Relaxed surfaces of In3Se4 (R-3m)

Miller indices refer to the conventional cell with roughly a = 8.0 Å, c = 31.1 Å. A slab's termination, or an adsorbate's site, needn't be the most stable one. Unless it was free, the lattice is the bulk crystal's, which may come from another functional.

A (20-25) slab (36 In and 48 Se atoms), relaxed in r2SCAN+rVV10 with the first 37 atoms held:
84
Lattice="7.928 0 0 -3.964 23.4545 0 0 0 25.2671" pbc="T T F"
In 0 2.974 10.442
In 3.964 2.875 10.528
In -1.958 14.582 10.492
In 1.958 14.582 10.492
Se 1.982 5.026 10.606
Se 5.946 5.026 10.606
Se 0 16.753 10.606
Se 3.964 16.753 10.606
In 0 7.177 10.683
In -1.958 18.924 10.719
In 1.958 18.924 10.719
In 3.964 7.078 10.769
Se 1.992 8.948 11.029
Se 5.936 8.948 11.029
Se 0 20.693 11.025
Se 3.964 20.684 11.044
In 0 0 12.104
Se 0 2.771 13.163
Se 3.964 2.762 13.182
Se -1.972 14.507 13.179
Se 1.972 14.507 13.179
In 0 16.376 13.438
In 2.006 4.53 13.489
In 5.922 4.53 13.489
In 3.964 16.277 13.525
Se 0 6.701 13.602
Se 3.964 6.701 13.602
Se -1.982 18.428 13.602
Se 1.982 18.428 13.602
In 2.006 8.872 13.715
In 5.922 8.872 13.715
In 0 20.579 13.68
In 3.964 20.48 13.766
Se 0 10.631 14.041
Se 3.964 10.641 14.022
Se -1.992 22.35 14.025
Se 1.992 22.35 14.025
Se 3.964 0.466 6.237
Se 3.964 22.788 6.809
Se 3.964 3.944 7.174
Se 2.139 11.128 7.169
Se 5.789 11.128 7.169
In 1.842 0.887 7.574
In 6.086 0.887 7.574
In 3.964 13.075 7.643
Se 0 3.285 7.672
Se -1.971 15.028 7.669
Se 1.971 15.028 7.669
Se 0 7.156 7.835
In 2 5.458 7.917
In 5.928 5.458 7.917
In 0 17.154 7.918
In 0 12.414 7.963
In 3.964 17.065 7.952
Se -2.007 18.907 7.964
Se 2.007 18.907 7.964
Se 3.964 7.488 8.084
In 3.964 10.107 9.029
Se 2.01 1.106 10.181
Se 5.918 1.106 10.181
Se 3.964 12.753 10.336
Se 0 12.766 10.515
In 0 13.378 15.535
Se 1.97 4.45 16.249
Se 5.958 4.45 16.249
In 3.964 6.299 16.288
In 0 6.355 16.265
Se 0 16.294 16.26
Se 3.964 16.275 16.254
In -1.997 18.109 16.304
In 1.997 18.109 16.304
Se 0 20.096 16.503
Se 1.953 8.247 16.645
Se 5.975 8.247 16.645
In 3.964 10.97 16.596
Se 3.964 20.101 16.594
In 0 10.27 16.719
In -2.057 22.402 16.682
In 2.057 22.402 16.682
Se -1.836 12.005 17.532
Se 1.836 12.005 17.532
Se 0 0.382 17.584
Se 3.964 0.147 17.738
In 3.964 2.937 18.145
